Relaxed point defects in BiMg2PO6 (Cmcm)

Each is one defect in a periodic cell, named by the atoms that it adds and removes. Nearby atoms may have rearranged, and its site needn't be the most stable one. Unless it was free, the lattice is the bulk crystal's, which may come from another functional.

O in place of one P atom (Bi12Mg24O73P11, charge +1), loosely relaxed in r2SCAN:
120
Lattice="0 0 10.5688 0 11.9396 0 -11.7029 5.9698 0" pbc="T T T"
O -5.23 5.985 0.011
O -7.78 7.503 0.03
O -1.382 11.788 0.021
O -6.469 11.883 0.019
O -3.883 13.483 0.043
O -11.674 13.642 0.004
Bi -0.048 1.012 1.323
P -3.958 2.414 1.327
O -5.31 3.122 1.331
O -2.807 3.412 1.329
Mg -9.329 4.794 1.299
Mg -6.289 4.794 1.322
Mg -1.486 4.871 1.338
Bi -3.938 7.027 1.339
P -7.609 8.337 1.327
O -0.204 8.279 1.288
O -2.728 8.578 1.297
O -6.154 8.864 1.339
O -8.614 9.485 1.339
Mg -2.5 10.639 1.323
Mg -5.427 10.73 1.324
Mg -10.129 10.845 1.338
Bi -7.731 13.098 1.327
O -11.139 15.418 1.449
O -11.642 13.231 2.379
O -10.364 5.89 2.634
O -5.241 5.962 2.642
O -7.785 7.475 2.606
O -1.384 11.793 2.632
O -6.451 11.881 2.628
O -3.88 13.48 2.61
O -7.769 4.508 2.664
O -2.577 6.017 2.667
O -11.679 10.473 2.707
O -9.123 11.987 2.667
O -3.97 10.546 2.778
O -9.271 14.883 3.816
O -1.278 2.765 3.942
Mg -1.537 7.241 3.915
O -4.727 8.435 3.94
O -10.441 8.694 3.941
Mg -5.426 13.05 3.948
Mg -2.363 13.058 3.947
O -6.779 14.498 3.913
P -7.893 15.534 3.919
Bi -3.811 4.806 4.041
Mg -9.337 7.069 3.951
Mg -6.239 7.145 3.984
O -2.296 9.064 3.974
P -11.697 9.56 3.968
P -3.735 9.603 3.979
Bi -0.021 10.674 3.99
Bi -7.843 10.796 3.976
Mg -10.136 13.144 3.958
O -7.807 4.432 5.22
O -10.343 5.922 5.287
O -5.259 5.917 5.294
O -2.538 6.06 5.275
O -7.8 7.459 5.317
O -11.69 10.414 5.27
O -3.9 10.396 5.296
O -6.433 11.9 5.285
O -1.34 11.95 5.277
O -9.138 12.002 5.285
O -11.7 13.446 5.288
O -3.878 13.458 5.328
P -3.998 2.385 6.61
O -5.381 3.037 6.601
O -2.903 3.461 6.608
Mg -9.325 4.768 6.599
Mg -6.307 4.763 6.605
Mg -1.512 4.889 6.618
Bi -11.674 7.085 6.597
Bi -3.991 7.169 6.607
P -7.703 8.329 6.602
O -6.321 8.993 6.591
O -8.829 9.353 6.61
O -0.981 9.371 6.598
Mg -10.146 10.822 6.611
Mg -5.424 10.758 6.603
Mg -2.343 10.798 6.613
Bi -7.724 13.132 6.603
P -11.582 14.295 6.598
O -10.198 14.936 6.617
O -10.339 5.931 7.914
O -5.257 5.916 7.927
O -2.549 6.068 7.948
O -0.015 7.447 7.883
O -7.791 7.461 7.889
O -3.927 10.472 7.922
O -6.451 11.896 7.929
O -9.146 12.014 7.928
O -1.334 11.956 7.943
O -3.88 13.475 7.902
O -7.805 4.428 7.964
O -11.694 10.427 7.97
Bi -3.808 4.82 9.198
Mg -6.239 7.152 9.229
O -4.779 8.49 9.23
O -2.339 9.094 9.184
P -3.771 9.641 9.216
Bi -0.016 10.69 9.212
Bi -7.874 10.81 9.245
Mg -10.129 13.174 9.229
O -1.248 2.755 9.3
Mg -9.335 7.092 9.252
Mg -1.575 7.285 9.275
O -10.411 8.739 9.298
P -11.685 9.578 9.274
Mg -5.429 13.045 9.264
Mg -2.361 13.066 9.276
O -6.754 14.521 9.294
P -7.871 15.554 9.281
O -9.248 14.906 9.412
O -3.984 10.561 10.44
O -7.741 4.553 10.515
O -11.683 10.492 10.54
O -10.362 5.915 10.558
O -2.558 6.036 10.567
O -9.163 12.013 10.562

O in place of one P atom (Bi12Mg24O73P11, charge -1), loosely relaxed in r2SCAN:
120
Lattice="0 0 10.5688 0 11.9396 0 -11.7029 5.9698 0" pbc="T T T"
O -6.425 11.91 0.041
O -7.837 7.548 0.071
O -9.159 12.081 0.056
O -3.868 13.46 0.069
O -0.18 8.574 1.122
Bi -0.051 1.186 1.298
P -3.802 2.409 1.349
O -5.016 3.34 1.347
Mg -6.245 4.866 1.314
Mg -9.287 4.972 1.285
Bi -3.863 7.158 1.317
Mg -2.327 10.751 1.306
O -11.177 15.773 1.276
O -2.489 3.178 1.352
Mg -1.406 4.936 1.393
P -7.811 8.416 1.366
O -1.519 8.835 1.379
O -6.482 9.157 1.409
O -8.995 9.371 1.389
Mg -5.38 10.749 1.356
Bi -7.685 13.099 1.363
Mg -10.298 11.074 1.477
O -2.66 5.897 2.626
O -10.348 6.009 2.63
O -5.296 6.009 2.646
O -7.855 7.484 2.619
O -11.692 10.002 2.617
O -1.343 11.904 2.626
O -11.638 12.53 2.558
O -3.872 13.475 2.641
O -7.809 4.479 2.654
O -3.805 10.421 2.693
O -6.344 11.897 2.68
O -8.966 11.973 2.698
Mg -1.446 6.989 3.819
Bi -3.981 4.813 3.949
O -5.17 8.747 3.927
Mg -10.23 13.021 3.884
O -6.729 14.546 3.916
O -9.253 14.797 3.853
P -7.905 15.516 3.922
Bi -11.656 16.686 3.892
Mg -9.315 7.096 3.991
Mg -6.293 7.164 3.955
O -2.651 8.61 3.986
P -11.608 9.44 4.04
P -3.867 9.527 3.968
Bi -7.76 10.746 3.99
Mg -2.362 12.988 3.992
Mg -5.415 13.08 3.999
O -1.049 2.475 4.218
O -10.249 8.773 4.215
O -7.833 4.418 5.228
O -0.006 4.539 5.171
O -2.562 5.914 5.242
O -0.029 7.653 5.165
O -10.363 5.914 5.25
O -5.279 5.995 5.28
O -3.868 10.402 5.256
O -1.346 11.786 5.284
O -6.427 11.91 5.333
O -9.14 11.969 5.295
O -7.818 7.435 5.36
O -3.889 13.412 5.358
Bi -0.049 1.113 6.544
P -3.869 2.361 6.637
O -5.091 3.275 6.599
Mg -9.352 4.817 6.607
Mg -1.512 4.794 6.57
Mg -6.268 4.855 6.61
Bi -3.863 7.144 6.557
P -7.673 8.346 6.612
P -0.073 8.291 6.572
O -6.29 8.984 6.552
O -8.762 9.406 6.633
Mg -5.413 10.737 6.634
Mg -2.363 10.704 6.636
Mg -10.163 10.807 6.603
Bi -7.784 13.06 6.637
O -2.563 3.138 6.674
O -10.621 15.25 6.713
O -1.422 8.983 6.794
O -11.657 13.147 7.644
O -0.005 4.371 7.899
O -7.772 4.479 7.949
O -2.562 5.917 7.878
O -10.309 6.045 7.898
O -5.246 6.047 7.938
O -7.782 7.498 7.907
O -1.359 11.918 7.905
O -3.928 13.429 7.924
O -3.899 10.435 7.994
O -6.473 11.877 7.963
O -9.15 11.953 7.962
Mg -1.616 7.139 9.139
Mg -9.316 7.212 9.227
O -3.133 8.396 9.234
Mg -10.168 13.149 9.215
Mg -2.331 13.084 9.248
Bi -11.616 16.751 9.238
Bi -3.911 4.871 9.252
Mg -6.286 7.219 9.27
O -10.22 8.939 9.289
O -5.533 9.051 9.29
P -11.591 9.61 9.263
P -4.1 9.567 9.263
Bi -7.881 10.76 9.332
Mg -5.428 13.061 9.275
O -6.56 14.676 9.28
O -9.091 14.794 9.294
P -7.79 15.575 9.254
O -1.008 2.605 9.369
O -0.09 8.056 9.935
O -7.762 4.547 10.519
O -10.321 6.068 10.536
O -3.865 10.408 10.548
O -11.681 10.604 10.453
O -2.528 5.983 10.566
O -5.245 6.052 10.562
O -1.343 11.894 10.563

O in place of one P atom (Bi12Mg24O73P11, charge -7), loosely relaxed in r2SCAN:
120
Lattice="0 0 10.5688 0 11.9396 0 -11.7029 5.9698 0" pbc="T T T"
O -10.417 5.88 0.003
O -2.717 5.972 0.043
O -7.847 7.55 0.039
O -6.379 11.909 0.024
O -3.843 13.52 0.007
O -0.127 6.413 0.068
O -9.018 12.275 0.139
O -10.615 14.672 0.334
Mg -1.248 5.024 1.157
O -6.059 8.821 1.229
Mg -2.496 10.777 1.231
P -3.893 2.456 1.31
O -5.176 3.294 1.26
Mg -6.309 4.93 1.307
P -7.527 8.388 1.314
O -8.372 9.656 1.343
Mg -5.485 10.704 1.336
O -9.478 14.746 1.299
Bi -0.085 1.12 1.383
O -2.676 3.352 1.395
Bi -3.595 7.448 1.41
Bi -7.61 13.302 1.405
O -1.879 8.967 1.549
Mg -10.702 12.957 1.51
Mg -9.555 16.719 1.479
O -10.197 6.333 2.504
O -1.541 11.923 2.499
O -2.453 6.085 2.649
O -7.719 7.553 2.598
O -3.964 13.49 2.574
O -7.811 4.466 2.683
O -5.241 6.039 2.656
O -4.003 10.417 2.729
O -6.406 11.837 2.684
O -0.112 4.649 2.847
O -9.053 12.357 2.794
Bi -0.369 9.774 3.073
O -11.596 13.495 3.128
O -0.957 2.525 3.86
Bi -3.85 4.933 3.854
O -10.192 9.012 3.897
Bi -7.963 10.793 3.858
Mg -2.314 13.024 3.915
O -6.537 14.685 3.941
Mg -9.368 7.203 3.978
Mg -6.26 7.189 3.971
O -3.37 8.296 4.001
O -5.693 9.098 3.992
P -11.606 9.606 3.956
P -4.241 9.558 3.987
Mg -5.466 13.031 3.988
P -7.758 15.601 4.011
Mg -1.537 7.206 4.071
Mg -10.148 13.197 4.313
O -9.028 14.811 4.255
O -7.637 4.629 5.207
O -2.506 5.962 5.314
O -10.211 6.059 5.312
O -5.167 6.065 5.273
O -7.767 7.524 5.32
O -3.981 10.378 5.271
O -6.514 11.924 5.332
O -1.536 11.994 5.324
O -3.964 13.462 5.253
O -0.025 4.291 5.368
O -9.193 11.891 5.417
O -11.654 13.042 5.813
Bi -0.037 0.98 6.471
P -3.941 2.37 6.549
O -2.71 3.249 6.523
Mg -9.374 4.797 6.515
O -1.528 8.849 6.532
Mg -2.327 10.662 6.465
O -5.211 3.21 6.596
Mg -1.52 4.798 6.644
Mg -6.198 4.907 6.564
Bi -3.789 7.175 6.642
P -7.734 8.351 6.628
O -8.887 9.332 6.627
Mg -5.493 10.779 6.646
O -10.706 15.232 6.557
O -6.393 9.062 6.694
Mg -10.228 10.758 6.709
Bi -7.866 13.035 6.731
P -0.126 8.265 6.763
O -7.69 4.501 7.846
O -3.919 13.385 7.81
O -5.228 6.035 7.9
O -7.835 7.429 7.878
O -3.894 10.434 7.938
O -1.316 11.635 7.855
O -0.054 4.445 8.035
O -10.324 5.801 7.965
O -2.53 5.954 7.963
O -6.528 11.892 8.001
O -9.284 11.947 8.063
O -0.073 7.749 8.219
O -1.115 2.334 8.763
O -8.842 14.582 8.925
P -0.021 3.332 9.138
O -10.327 8.675 9.067
Mg -2.342 12.846 9.101
P -7.7 15.559 9.129
Mg -6.313 7.154 9.234
O -5.292 8.802 9.171
P -3.984 9.557 9.215
O -6.378 14.777 9.219
Bi -4.035 4.86 9.349
Mg -9.367 6.991 9.254
O -2.794 8.607 9.284
Mg -5.417 13.065 9.255
Bi -11.661 16.583 9.288
Mg -1.506 6.994 9.41
Bi -7.989 10.829 9.52
Mg -10.275 13.196 9.451
O -7.821 4.506 10.384
O -0.284 3.797 10.537
O -5.4 5.983 10.504
O -3.984 10.477 10.469
O -1.406 11.774 10.473

O in place of one P atom (Bi12Mg24O73P11, charge -2, atomic moments summing to 0.9 μB), loosely relaxed in r2SCAN:
120
Lattice="0 0 10.5688 0 11.9396 0 -11.7029 5.9698 0" pbc="T T T"
O -10.303 6.02 0.025
O -3.881 10.397 0.042
O -6.434 11.916 0.035
O -9.172 12.074 0.039
O -7.826 7.496 0.083
O -1.37 11.751 0.06
O -3.868 13.439 0.089
Bi -0.064 1.131 1.264
O -2.478 3.164 1.348
Mg -6.197 4.903 1.331
Mg -1.405 4.891 1.345
Bi -3.843 7.186 1.283
O -8.969 9.355 1.346
P -3.793 2.403 1.359
O -4.996 3.351 1.359
Mg -9.26 5.018 1.356
P -7.796 8.39 1.354
O -0.12 8.604 1.449
O -6.462 9.124 1.383
Mg -2.324 10.676 1.437
Mg -5.41 10.756 1.368
Mg -10.249 10.959 1.399
Bi -7.698 13.089 1.362
O -11.133 15.805 1.375
O -1.419 8.865 2.035
O -11.634 12.411 2.399
O -2.631 5.899 2.572
O -7.86 7.494 2.629
O -11.684 10.038 2.619
O -7.747 4.544 2.684
O -10.332 6.09 2.672
O -5.262 6.094 2.656
O -8.993 11.937 2.655
O -6.363 11.91 2.693
O -1.351 11.921 2.672
O -3.859 13.481 2.658
O -3.868 10.429 2.757
Mg -1.518 7.205 3.591
Mg -10.213 13.032 3.788
O -9.174 14.774 3.762
O -6.652 14.59 3.897
P -7.852 15.526 3.908
Bi -11.622 16.695 3.866
Bi -3.934 4.864 3.961
Mg -9.325 7.125 4.046
Mg -6.318 7.218 3.968
O -3.082 8.414 4.041
O -5.498 9.009 3.994
P -11.6 9.466 4.049
P -4.078 9.556 4.023
Bi -7.773 10.759 4.029
Mg -2.324 13.004 4.046
Mg -5.387 13.094 4.003
O -1.038 2.503 4.232
O -10.235 8.811 4.21
O -0.064 7.908 4.746
O -11.7 10.565 5.134
O -7.833 4.381 5.245
O -2.548 6.005 5.21
O -10.325 5.883 5.3
O -5.286 6.037 5.278
O -3.9 10.401 5.315
O -1.337 11.742 5.319
O -6.418 11.94 5.341
O -9.141 12.061 5.263
O -7.83 7.522 5.382
O -3.853 13.456 5.373
P -0.06 8.12 6.291
Bi -3.843 7.202 6.534
P -3.875 2.422 6.643
O -5.187 3.216 6.614
O -2.665 3.338 6.649
Mg -6.268 4.871 6.61
Mg -1.428 4.973 6.565
P -7.723 8.421 6.648
O -6.338 9.059 6.639
Mg -2.32 10.601 6.648
Mg -10.263 11.015 6.616
Bi -7.776 13.124 6.615
O -10.551 14.975 6.633
Mg -9.381 16.621 6.618
Bi -0.021 0.977 6.673
O -1.381 8.822 6.676
O -8.807 9.493 6.662
Mg -5.417 10.787 6.677
O -11.681 12.697 6.908
O -0.019 4.308 7.923
O -10.281 5.87 7.93
O -2.565 5.992 7.879
O -5.25 6.054 7.931
O -7.828 7.536 7.921
O -3.861 13.481 7.932
O -7.746 4.471 7.966
O -3.901 10.45 8.044
O -1.348 11.735 7.959
O -6.463 11.949 7.973
O -9.146 12.054 7.964
Bi -3.887 4.882 9.215
Mg -9.332 7.095 9.236
Mg -1.634 7.193 9.151
Mg -10.139 13.226 9.25
O -1.016 2.491 9.341
Mg -6.299 7.221 9.258
O -3.144 8.42 9.29
O -10.234 8.828 9.274
O -5.547 9.059 9.318
P -11.601 9.505 9.253
P -4.118 9.581 9.309
Bi -7.889 10.797 9.279
Mg -2.309 12.933 9.271
Mg -5.401 13.102 9.285
O -6.478 14.742 9.34
P -7.724 15.615 9.3
O -0.073 8.148 9.424
O -9.006 14.809 9.379
Bi -11.59 16.458 9.381
O -7.711 4.613 10.543
O -2.493 5.993 10.545
O -11.683 10.469 10.469
O -5.213 6.069 10.554

O in place of one P atom (Bi12Mg24O73P11, charge -6, atomic moments summing to 0.7 μB), loosely relaxed in r2SCAN:
120
Lattice="0 0 10.5688 0 11.9396 0 -11.7029 5.9698 0" pbc="T T T"
O -6.432 11.971 0.057
O -10.488 15.097 0.219
O -0.174 6.596 0.305
O -9.119 12.146 0.304
Mg -1.352 5.028 1.111
Bi -4.001 7.196 1.205
O -6.101 8.833 1.224
Mg -9.45 16.61 1.17
Bi -0.02 1.092 1.32
P -3.906 2.421 1.273
O -5.238 3.175 1.258
O -2.746 3.386 1.319
Mg -6.304 4.821 1.254
P -7.57 8.359 1.271
O -8.446 9.594 1.295
Mg -2.446 10.697 1.371
Mg -5.512 10.752 1.355
Bi -7.727 13.302 1.459
O -9.854 14.569 1.492
Mg -10.829 12.659 1.935
O -1.764 9.041 2.119
O -10.22 6.039 2.391
O -2.604 6.028 2.479
O -7.766 7.498 2.54
O -1.412 11.912 2.546
O -3.915 13.444 2.531
O -7.794 4.433 2.568
O -5.298 6.018 2.597
O -0.045 4.73 2.744
O -6.467 11.892 2.7
O -4.06 10.488 2.794
O -9.08 12.43 2.978
Bi -0.188 9.951 3.313
O -11.629 13.57 3.531
Mg -1.814 7.467 3.558
O -10.412 8.764 3.668
O -1.222 2.756 3.759
Mg -9.412 7.065 3.849
P -11.675 9.616 3.838
Bi -3.816 4.907 3.866
Mg -2.31 13.054 3.885
O -6.509 14.736 3.926
P -7.714 15.669 3.945
Mg -6.31 7.208 3.955
O -3.542 8.306 4.044
O -5.809 9.178 3.999
P -4.345 9.604 4.017
Bi -7.938 10.868 3.992
Mg -5.445 13.077 3.99
O -8.998 14.936 4.258
Mg -10.101 13.359 4.59
O -7.584 4.769 5.084
O -2.488 6.08 5.148
O -10.289 5.913 5.177
O -5.167 6.094 5.225
O -3.892 13.552 5.217
O -7.825 7.58 5.279
O -11.631 10.237 5.255
O -4.023 10.363 5.33
O -1.556 11.939 5.286
O -6.481 11.954 5.35
O -9.14 11.959 5.54
O -11.689 12.621 6.295
Bi -0.023 0.936 6.404
O -10.53 14.807 6.397
Mg -9.407 16.601 6.375
P -3.898 2.45 6.523
O -5.202 3.242 6.544
O -2.708 3.401 6.538
Mg -6.214 4.914 6.518
Mg -1.4 5.002 6.497
Bi -3.776 7.219 6.532
O -1.37 8.775 6.499
Mg -2.311 10.598 6.476
P -7.774 8.375 6.605
O -8.93 9.351 6.637
O -6.423 9.076 6.735
Mg -5.491 10.791 6.701
Mg -10.264 10.862 6.742
P -0.066 8.052 6.884
Bi -7.835 13.066 6.871
O -7.76 4.369 7.798
O -10.319 5.759 7.813
O -7.844 7.4 7.826
O -1.334 11.634 7.832
O -3.867 13.454 7.778
O -5.233 6.013 7.85
O -2.495 6.057 7.887
O -0.088 4.399 7.971
O -3.869 10.424 8.015
O -6.474 11.904 8.038
O -9.287 11.965 8.179
O -0.002 7.908 8.415
O -0.952 2.199 8.763
Bi -3.935 4.815 9.127
Mg -9.383 7.049 9.117
O -10.251 8.8 9.131
P -11.701 9.314 9.104
Mg -2.335 12.851 9.11
O -8.576 14.349 9.095
P -7.596 15.505 9.123
Mg -6.292 7.133 9.169
O -4.973 8.559 9.235
O -6.177 14.933 9.177
Bi -11.685 16.623 9.243
P -3.829 9.554 9.3
Mg -5.406 13.094 9.279
O -2.493 8.832 9.409
Mg -1.475 7.078 9.489
Bi -8.054 10.816 9.596
Mg -10.287 13.286 9.729
O -0.383 3.888 10.446
O -7.811 4.461 10.371
O -10.403 5.993 10.423
O -5.356 5.924 10.483
O -2.753 5.96 10.475
O -7.808 7.523 10.543
O -1.409 11.743 10.523
O -3.821 13.495 10.535
O -3.984 10.443 10.566

Mg in place of one O atom (Bi12Mg25O71P12, charge +2), loosely relaxed in r2SCAN:
120
Lattice="0 0 10.5688 0 11.9396 0 -11.7029 5.9698 0" pbc="T T T"
O -5.272 5.867 0.002
O -0.019 7.38 0.015
O -6.418 11.864 0.001
O -3.881 13.371 0.049
O -7.826 4.411 0.098
O -10.233 5.727 0.177
O -7.901 7.341 0.163
Mg -9.854 15.747 0.555
O -6.307 8.988 1.19
Bi -0.021 1.079 1.25
P -3.947 2.294 1.338
O -5.316 2.969 1.348
Mg -1.543 4.832 1.308
Bi -3.925 7.129 1.291
P -0.074 8.327 1.284
P -7.693 8.41 1.307
O -1.467 8.988 1.291
O -8.797 9.433 1.264
Mg -5.374 10.725 1.295
Mg -2.38 10.712 1.285
Mg -10.174 10.875 1.315
Bi -7.676 13.056 1.341
O -2.806 3.303 1.357
Mg -6.145 4.685 1.36
Mg -8.708 5.969 1.56
O -5.22 5.934 2.638
O -2.544 6.015 2.632
O -7.819 7.539 2.619
O -3.875 10.342 2.625
O -6.417 11.84 2.633
O -1.303 11.869 2.565
O -3.866 13.348 2.61
O -11.686 13.435 2.588
O -0.014 4.512 2.668
O -7.701 4.67 2.746
O -10.297 6.167 2.746
O -9.124 11.999 2.651
O -9.303 14.961 3.687
O -6.833 14.51 3.845
O -1.02 2.596 3.933
Mg -1.53 7.168 3.95
Mg -2.338 13.073 3.926
Mg -10.179 13.175 3.934
P -7.916 15.581 3.906
Bi -3.83 4.812 3.955
Mg -6.246 7.065 3.987
O -5.067 8.619 3.99
O -10.224 8.995 3.98
P -11.621 9.62 3.954
P -3.871 9.563 3.968
Bi -7.878 10.789 3.981
Mg -5.443 13.053 3.972
Bi -11.627 16.77 3.957
O -2.541 8.834 4.129
Mg -9.354 7.282 4.152
O -0.056 4.505 5.246
O -3.983 10.538 5.174
O -1.326 11.928 5.227
O -7.86 4.37 5.276
O -5.262 5.874 5.278
O -2.562 6.01 5.274
O -0.025 7.563 5.293
O -6.499 11.925 5.286
O -9.193 11.998 5.272
O -3.878 13.42 5.305
O -10.339 5.996 5.357
O -7.758 7.445 5.39
O -5.385 3.022 6.541
Mg -2.423 10.759 6.464
Bi -0.06 1.137 6.616
P -4.011 2.355 6.582
O -2.871 3.369 6.591
Mg -6.306 4.736 6.589
Mg -9.355 4.776 6.646
Mg -1.557 4.833 6.61
Bi -3.98 7.093 6.602
Mg -10.184 10.783 6.591
Mg -5.472 10.772 6.589
Bi -7.789 13.129 6.596
P -11.54 14.32 6.603
O -10.131 14.909 6.624
P -7.788 8.304 6.693
O -9.039 9.175 6.673
O -0.86 9.499 6.689
O -6.504 9.115 6.768
O -5.274 5.862 7.9
O -2.574 5.996 7.925
O -0.009 7.447 7.852
O -3.944 10.371 7.884
O -6.472 11.923 7.927
O -1.521 11.933 7.858
O -9.162 11.954 7.908
O -3.945 13.447 7.883
O -10.508 5.855 7.956
O -7.847 7.388 7.96
O -11.688 10.37 7.97
O -7.858 4.47 8.069
Bi -0.333 10.599 9.021
O -2.339 8.951 9.104
Bi -3.855 4.77 9.231
Mg -9.424 6.969 9.232
Mg -6.237 7.041 9.237
Mg -1.539 7.127 9.229
O -4.783 8.389 9.207
P -3.769 9.526 9.168
Bi -7.836 10.804 9.229
Mg -10.214 13.03 9.221
Mg -5.435 13.038 9.244
Mg -2.431 13.102 9.231
O -1.419 2.828 9.265
P -0.07 3.543 9.265
O -10.624 8.502 9.306
O -6.727 14.54 9.294
P -7.864 15.522 9.324
O -9.251 14.814 9.46
O -3.891 10.388 10.447
O -2.567 5.979 10.539
O -11.685 10.403 10.535
O -1.355 11.868 10.488
O -9.121 11.992 10.55

Mg in place of one O atom (Bi12Mg25O71P12, charge +4), loosely relaxed in r2SCAN:
120
Lattice="0 0 10.5688 0 11.9396 0 -11.7029 5.9698 0" pbc="T T T"
O -3.849 13.413 0.038
O -0.038 4.498 0.059
O -4.877 5.899 0.093
O -7.918 7.274 0.333
O -1.72 6.749 0.499
P -0.784 7.871 1.023
Mg -9.873 13.937 1.094
O -2.909 3.508 1.242
Mg -8.886 5.565 1.194
Bi -11.679 7.13 1.234
P -3.941 2.38 1.294
O -5.362 2.977 1.28
Mg -6.077 4.779 1.322
O -6.248 8.841 1.303
O -8.699 9.473 1.334
Mg -5.357 10.602 1.284
Mg -10.104 10.879 1.315
Mg -2.416 10.863 1.256
O -1.495 9.134 1.368
Bi -7.264 13.14 1.389
Mg -1.474 4.855 1.521
P -7.689 8.344 1.451
Bi -4.05 7.283 1.612
O -11.59 13.371 2.198
O -7.705 4.523 2.49
O -10.295 6.045 2.567
O -6.251 11.792 2.648
O -1.338 11.998 2.554
O -9.013 12.103 2.562
O -3.837 13.505 2.602
O -5.309 5.955 2.744
O -3.851 10.387 2.669
O -2.59 6.031 2.804
O -7.826 7.617 2.815
O -11.58 10.59 2.8
O -9.341 14.798 3.213
P -7.984 15.462 3.641
O -6.895 14.379 3.689
Bi -0.07 10.756 3.849
Mg -2.328 1.222 3.911
O -1.327 2.917 3.905
O -4.806 8.431 3.904
Mg -10.194 13.057 3.891
P -0.013 3.687 4.045
P -3.754 9.557 3.973
Bi -7.872 10.815 3.957
Mg -5.37 13.019 4.008
Bi -3.875 4.82 4.114
Mg -9.404 7.125 4.051
Mg -6.312 7.12 4.12
O -10.49 8.753 4.113
O -2.359 8.941 4.059
Mg -1.629 7.151 4.176
O -8.036 4.215 5.019
O -10.436 5.859 5.229
O -3.966 10.419 5.233
O -1.384 11.936 5.184
O -9.189 11.986 5.236
O -11.662 13.57 5.158
O -0.076 4.536 5.348
O -6.458 11.871 5.271
O -3.841 13.438 5.307
O -5.366 5.884 5.389
O -2.641 6.052 5.49
O -7.937 7.294 5.524
Bi -0.024 1.122 6.519
O -5.488 2.922 6.473
Mg -6.444 4.636 6.539
O -6.319 8.875 6.511
Mg -2.391 10.796 6.548
Bi -7.735 13.124 6.549
P -11.607 14.302 6.529
Mg -9.42 16.657 6.531
P -4.066 2.351 6.574
O -3.046 3.489 6.649
O -0.929 9.443 6.558
Mg -5.477 10.677 6.605
Mg -10.181 10.817 6.622
P -7.723 8.281 6.709
O -8.792 9.371 6.72
Mg -1.583 4.848 6.765
Bi -4.168 7.08 6.793
O -10.187 14.834 6.766
O -0.144 7.319 7.684
O -10.369 5.96 7.835
O -7.944 4.231 7.883
O -3.96 10.421 7.933
O -6.53 11.846 7.911
O -1.393 11.993 7.856
O -9.192 12.079 7.872
O -3.957 13.454 7.874
O -5.433 5.687 8
O -11.688 10.49 8.046
O -7.756 7.53 8.079
O -2.694 5.881 8.225
Mg -10.164 13.347 8.977
Mg -1.543 7.19 9.067
O -2.423 8.891 9.092
Bi -0.06 10.772 9.147
Bi -4.033 4.535 9.172
Mg -9.409 7.127 9.173
O -4.908 8.427 9.176
P -3.82 9.507 9.179
Mg -5.422 12.959 9.193
Mg -2.372 13.121 9.201
O -1.392 2.879 9.264
P -0.067 3.639 9.322
Bi -8.006 10.912 9.259
O -6.655 14.545 9.283
P -7.773 15.582 9.306
Mg -6.263 6.941 9.42
O -10.555 8.684 9.36
O -9.098 14.935 9.806
O -7.448 4.783 10.308
O -11.487 14.057 10.42
O -10.355 5.921 10.493
O -3.904 10.34 10.484
O -1.339 11.938 10.496
O -6.383 11.794 10.555
O -9.287 12.266 10.562

Mg in place of one O atom (Bi12Mg25O71P12, charge -2), loosely relaxed in r2SCAN:
120
Lattice="0 0 10.5688 0 11.9396 0 -11.7029 5.9698 0" pbc="T T T"
O -7.745 4.457 -0.001
O -2.553 5.839 0.013
O -0.043 7.387 0.036
O -3.86 13.406 0.072
O -7.815 7.348 0.173
Mg -9.989 15.756 0.244
O -10.099 5.867 0.266
Bi -0.007 1.047 1.221
O -1.716 8.762 1.245
Mg -1.496 4.728 1.326
Mg -6.102 4.753 1.339
Bi -3.803 7.141 1.314
P -7.722 8.393 1.337
P -0.178 8.385 1.303
O -6.386 9.072 1.344
O -8.899 9.333 1.255
Mg -2.356 10.643 1.263
Mg -5.418 10.819 1.315
Mg -10.141 10.866 1.311
Bi -8.253 13.519 1.313
P -3.695 2.314 1.358
O -2.304 2.934 1.379
O -4.75 3.411 1.369
Mg -8.725 5.894 1.635
O -1.278 11.778 2.549
O -2.552 5.873 2.628
O -7.86 7.489 2.632
O -0.054 7.514 2.637
O -9.172 12.015 2.634
O -3.836 13.384 2.632
O -7.679 4.605 2.747
O -5.255 6.023 2.664
O -3.848 10.347 2.659
O -11.701 10.466 2.694
O -6.292 11.8 2.745
O -10.303 6.162 2.813
O -0.974 2.528 3.934
Mg -1.559 7.057 3.945
O -10.197 8.956 3.936
Bi -7.722 10.811 3.87
Mg -2.292 12.988 3.935
Mg -10.178 13.106 3.938
Mg -5.419 13.069 3.945
O -8.954 14.7 3.893
Bi -3.96 4.811 3.984
Mg -6.263 7.174 3.997
O -2.992 8.414 3.983
O -5.431 8.93 4.014
P -4.03 9.534 3.961
P -11.588 9.564 3.953
O -6.418 14.792 3.966
P -7.714 15.585 3.987
Bi -11.535 16.743 3.97
Mg -9.354 7.262 4.193
O -3.884 10.431 5.223
O -1.255 11.822 5.205
O -0.013 4.429 5.256
O -7.802 4.457 5.306
O -2.537 5.9 5.296
O -5.237 6.035 5.281
O -9.15 11.961 5.258
O -6.47 11.978 5.312
O -11.683 13.286 5.322
O -3.878 13.376 5.339
O -10.292 5.975 5.377
O -7.76 7.452 5.409
O -1.466 8.963 6.369
O -2.514 3.107 6.547
O -5.004 3.376 6.478
P -0.116 8.268 6.531
O -10.637 15.207 6.534
P -3.851 2.377 6.578
Mg -1.498 4.752 6.608
Mg -6.246 4.885 6.592
Bi -3.802 7.133 6.619
O -9.176 9.09 6.649
Mg -10.148 10.784 6.573
Mg -5.462 10.81 6.601
Mg -2.365 10.754 6.591
Bi -7.845 13.101 6.581
Bi -0.086 1.186 6.654
Mg -9.406 4.804 6.695
P -7.86 8.337 6.69
O -6.656 9.254 6.726
O -1.64 12.237 7.693
O -2.527 5.879 7.917
O -5.235 6.014 7.925
O -0.082 7.497 7.885
O -3.947 10.371 7.939
O -9.182 11.974 7.881
O -6.489 12.009 7.901
O -4.001 13.551 7.915
O -7.787 4.563 7.996
O -10.578 5.844 8.013
O -7.88 7.424 7.96
O -11.645 10.414 7.991
Bi -0.345 10.372 9.023
Bi -3.939 4.761 9.232
O -3.026 8.369 9.153
O -5.454 8.867 9.246
P -4.066 9.493 9.216
Mg -10.209 13.044 9.215
Mg -2.398 13.12 9.223
O -8.868 14.642 9.248
O -6.324 14.864 9.191
P -7.649 15.587 9.233
O -1.424 2.896 9.26
P -0.058 3.567 9.27
Mg -9.456 6.959 9.258
Mg -1.58 7.037 9.283
Mg -6.295 7.11 9.26
O -10.642 8.5 9.298
Bi -7.729 10.812 9.306
Mg -5.441 13.083 9.282
O -1.319 11.823 10.445
O -5.252 5.955 10.548
O -3.859 10.33 10.497
O -11.648 10.409 10.548
O -6.32 11.799 10.462
O -9.155 11.998 10.525
